Relaxed surfaces of K2Pb2O3 (I213)

Miller indices refer to the conventional cell with roughly a = 8.4 Å. A slab's termination, or an adsorbate's site, needn't be the most stable one. Unless it was free, the lattice is the bulk crystal's, which may come from another functional.

A (100) slab (12 K, 18 O and 12 Pb atoms), relaxed in r2SCAN with the first 14 atoms held:
42
Lattice="8.4479 0 0 0 8.4479 0 0 0 26.6255" pbc="T T F"
O 0 6.336 12.004
Pb 2.169 6.279 12.248
Pb 6.279 6.393 12.248
O 2.414 0 12.306
O 6.034 4.224 12.306
Pb 6.279 2.055 12.363
Pb 2.169 2.169 12.363
O 0 2.112 12.607
K 8.244 4.428 14.213
K 0.204 8.244 14.213
O 2.112 6.034 14.417
O 6.336 6.637 14.417
K 4.428 4.428 14.622
K 4.02 8.244 14.622
Pb 6.001 5.815 7.114
Pb 2.447 6.856 7.114
O 4.224 2.112 8.037
Pb 6.351 2.054 8.037
Pb 2.097 2.17 8.037
O 4.224 6.336 8.192
O 6.566 4.287 8.366
O 1.882 8.385 8.366
K 4.062 0.143 9.99
K 4.386 4.081 9.99
O 6.408 1.737 10.195
O 2.04 2.487 10.195
K 0.226 0.211 10.432
K 8.222 4.013 10.432
O 4.224 2.112 16.188
Pb 6.424 2.059 16.353
Pb 2.024 2.165 16.353
O 6.655 4.266 16.551
Pb 2.06 6.263 16.59
Pb 6.388 6.409 16.59
O 1.793 8.406 16.551
O 4.224 6.336 16.927
K 4.08 0.416 18.323
K 4.368 3.808 18.323
O 6.44 1.84 18.464
O 2.007 2.384 18.464
K 0.187 0.425 18.669
K 8.261 3.799 18.669

A (100) slab (24 K, 36 O and 24 Pb atoms), relaxed in r2SCAN:
84
Lattice="8.4479 0 0 0 16.8958 0 0 0 28.2319" pbc="T T F"
K 4.501 3.972 7.729
K 3.9 8.786 7.753
O 2.484 14.555 7.835
K 3.7 16.729 8.012
K 4.456 13.047 8.095
O 4.239 6.381 8.311
O 4.079 2.042 9.467
O 4.241 10.798 9.483
Pb 1.882 2.125 9.787
Pb 6.27 2.05 9.784
O 6.24 4.224 9.828
Pb 2.539 6.312 9.772
Pb 5.916 6.368 9.795
O 2.212 8.458 9.85
Pb 2.053 10.622 9.837
Pb 6.406 10.662 9.823
Pb 1.969 14.695 9.817
O 1.794 16.877 10.003
O 6.56 12.834 10.12
O 4.351 14.923 10.208
Pb 6.428 14.917 10.39
O 4.219 6.328 11.163
K 3.873 0.255 11.773
K 4.319 12.504 11.832
O 6.278 1.785 11.941
K 4.318 3.87 11.891
K 4.034 8.757 11.937
O 1.93 2.439 11.955
O 6.384 10.266 11.963
O 2.118 10.842 12.013
K 8.094 4.062 12.091
K 0.243 8.578 12.087
K 0.177 0.237 12.21
K 8.333 12.437 12.224
O 8.364 6.353 13.693
O 8.427 14.74 13.771
Pb 2.066 6.218 14.043
Pb 6.205 6.39 14.038
Pb 2.147 14.767 13.992
O 2.32 0.026 14.092
Pb 2.069 2.213 14.149
O 6.016 4.214 14.098
O 2.32 8.404 14.098
Pb 6.288 10.509 14.127
O 5.983 12.664 14.095
Pb 6.287 14.819 14.061
Pb 6.207 2.039 14.158
Pb 2.147 10.56 14.197
O 8.428 10.589 14.417
O 8.366 2.081 14.499
K 0.175 8.195 15.98
K 8.33 12.891 15.964
K 8.093 4.367 16.107
K 0.243 16.748 16.101
O 1.929 5.993 16.237
O 2.117 14.484 16.176
O 6.382 15.062 16.224
K 4.317 4.559 16.303
O 6.278 6.644 16.255
K 4.032 16.57 16.254
K 3.872 8.176 16.419
K 4.319 12.824 16.356
O 4.214 2.102 17.03
Pb 6.424 10.412 17.802
O 4.347 10.407 17.981
O 6.558 12.495 18.071
O 1.789 8.452 18.187
O 2.202 16.869 18.337
Pb 2.528 2.119 18.413
Pb 5.905 2.063 18.406
O 6.23 4.206 18.369
Pb 1.88 6.309 18.405
Pb 6.267 6.38 18.413
Pb 1.963 10.634 18.368
Pb 2.051 14.704 18.351
Pb 6.405 14.668 18.365
O 4.077 6.396 18.728
O 4.24 14.535 18.704
O 4.22 2.054 19.883
K 4.45 12.284 20.092
K 3.692 8.604 20.18
O 2.476 10.779 20.35
K 3.888 16.544 20.437
K 4.486 4.463 20.464

A (310) slab (16 K, 24 O and 16 Pb atoms), relaxed in r2SCAN with the first 21 atoms held:
56
Lattice="8.4479 0 0 -4.224 13.3573 0 0 0 26.1168" pbc="T T F"
O -1.81 11.354 11.248
O 6.336 4.58 11.534
Pb 2.169 6.751 11.88
Pb 6.279 6.715 11.989
O 0 6.965 12.012
K -4.02 13.099 12.045
K 4.02 0.129 12.174
O 1.81 2.004 12.584
K 4.02 3.878 12.994
K 0.204 4.265 13.123
O 4.224 10.4 13.157
Pb 2.055 10.65 13.179
Pb -2.055 10.613 13.288
O 2.112 12.785 13.634
O 2.414 6.011 13.92
O -2.112 12.594 14.206
Pb 6.393 1.408 14.551
Pb 2.055 1.372 14.66
O 4.224 1.622 14.683
K 0.204 7.756 14.717
K 4.02 8.143 14.846
Pb 0.446 9.728 7.182
K 4.626 2.002 7.747
Pb -2.237 8.032 7.876
O -0.072 7.809 7.983
O -1.558 10.165 8.241
Pb 2.555 12.294 8.434
O 6.356 3.539 8.608
O 1.733 10.408 8.885
Pb -1.945 12.104 9.222
K -0.246 5.453 9.33
K 4.477 5.165 9.477
O 4.317 11.977 9.463
O 5.926 7.444 9.939
O 4.159 2.306 10.37
Pb 2.02 2.638 10.492
Pb 6.398 2.629 10.488
K -0.151 9.192 10.456
K 4.222 9.578 10.479
O 2.148 4.785 10.945
O 1.719 9.984 15.252
K 0.316 12.321 15.727
Pb 6.26 5.166 15.798
K 3.977 11.873 15.793
O 0.081 5.257 15.904
Pb 2.234 5.232 15.951
O 6.554 0.686 16.538
O 6.016 7.245 16.537
O 2.502 7.195 17.008
K -0.319 2.611 17.347
Pb 1.899 9.371 17.333
O 4.018 9.596 17.316
K 4.681 2.353 17.372
O 6.281 4.313 17.714
Pb 4.578 7.643 18.109
K -0.509 6.348 18.25

A (110) slab (16 K, 24 O and 16 Pb atoms), relaxed in r2SCAN with the first 22 atoms held:
56
Lattice="7.3161 0 0 -2.4387 13.7954 0 0 0 27.5071" pbc="T T F"
K -0.118 5.34 11.972
K 2.321 12.238 11.972
K 2.792 1.724 12.26
Pb 6.196 1.724 12.26
Pb 3.625 5.22 12.341
Pb 1.319 8.622 12.26
K 5.231 8.622 12.26
Pb -1.252 12.118 12.341
O 5.052 3.572 12.473
O 0.174 10.47 12.473
O 5.052 0.616 13.754
O 0.174 7.514 13.754
O 2.265 1.601 15.034
O 4.703 8.499 15.034
K 4.76 3.116 15.247
Pb 1.186 3.496 15.166
Pb 6.064 6.804 15.247
K -0.118 10.013 15.247
Pb 3.625 10.393 15.166
Pb 1.186 13.702 15.247
K 7.198 0.167 15.536
K 2.321 7.064 15.536
O 2.74 4.081 8.171
K 2.335 6.377 9.14
Pb -1.218 6.906 9.168
O 2.233 11.778 9.243
Pb 1.18 13.785 9.175
Pb 1.227 3.323 9.286
O -0.159 5.086 9.309
K 4.715 13.589 9.391
K 4.85 3.626 9.477
Pb 3.429 10.085 9.481
K -0.147 10.461 9.614
O 0.216 8.007 10.523
O 5.021 0.862 10.562
O 4.645 6.394 10.738
O -0.242 13.124 10.72
O 4.752 11.065 10.822
O 2.184 4.107 11.209
O 2.672 4.463 16.361
O 2.247 9.9 16.737
O 5.095 11.225 16.694
O -0.191 2.759 16.77
O -0.196 7.728 16.925
O 4.702 0.632 16.999
K 4.76 8.61 17.872
K 2.297 1.99 18.039
Pb -0.897 12.213 18.018
O 2.622 7.136 18.203
K 2.858 12.111 18.168
Pb 6.089 1.735 18.344
Pb 3.68 5.149 18.318
K 0.341 5.171 18.307
Pb 1.195 8.677 18.318
O -2.221 13.785 18.296
O 2.332 4.088 19.398

A (301) slab (16 K, 24 O and 16 Pb atoms), relaxed in r2SCAN with the first 20 atoms held:
56
Lattice="8.4479 0 0 4.224 13.3573 0 0 0 27.0428" pbc="T T F"
O 8.448 2.767 11.63
K 4.428 9.221 11.658
Pb 2.169 2.635 11.844
Pb 6.279 2.744 11.88
K 8.244 9.092 12.045
O 2.414 4.675 12.584
K 8.244 0.258 13.123
Pb 6.279 6.606 13.288
Pb 2.169 6.715 13.325
K 4.428 0.129 13.51
O 8.448 6.583 13.538
O 2.112 1.718 13.824
O 6.034 8.682 13.92
O 6.336 2.29 14.015
K 8.652 3.878 14.33
O 8.448 10.781 14.302
Pb 10.617 10.65 14.515
Pb 6.279 10.758 14.551
K 4.02 3.749 14.717
O 10.861 12.689 15.256
K 8.272 11.168 7.853
K 4.45 11.097 8.204
O 10.496 12.348 8.567
O 6.492 12.903 8.765
K 4.468 0.951 9.042
O 4.129 8.324 9.05
Pb 6.326 7.956 9.094
Pb 10.49 8.418 9.253
K 8.357 0.878 9.433
O 6.778 9.944 9.743
K 4.056 5.684 10.625
Pb 10.547 11.882 10.644
Pb 6.487 11.984 10.684
O 4.293 11.896 10.789
K 8.559 5.441 11.002
O 6.309 7.036 11.077
O 10.475 7.445 11.131
O 6.063 0.67 11.167
K 8.228 8.249 15.873
O 4.179 1.14 16.038
Pb 2.051 1.321 16.009
Pb 6.319 1.347 16.05
K 4.426 8.091 16.058
O 1.883 3.493 16.261
O 10.602 9.471 16.284
O 6.287 10.367 16.664
O 3.937 5.64 17.036
K 8.703 11.862 17.177
K 3.982 11.767 17.439
O 6.658 7.402 17.741
Pb 2.237 4.754 17.914
Pb 10.517 9.074 18.584
O 4.308 8.542 18.688
Pb 6.377 9.376 18.65
Pb 5.097 6.411 18.84
O 10.52 11.095 18.854
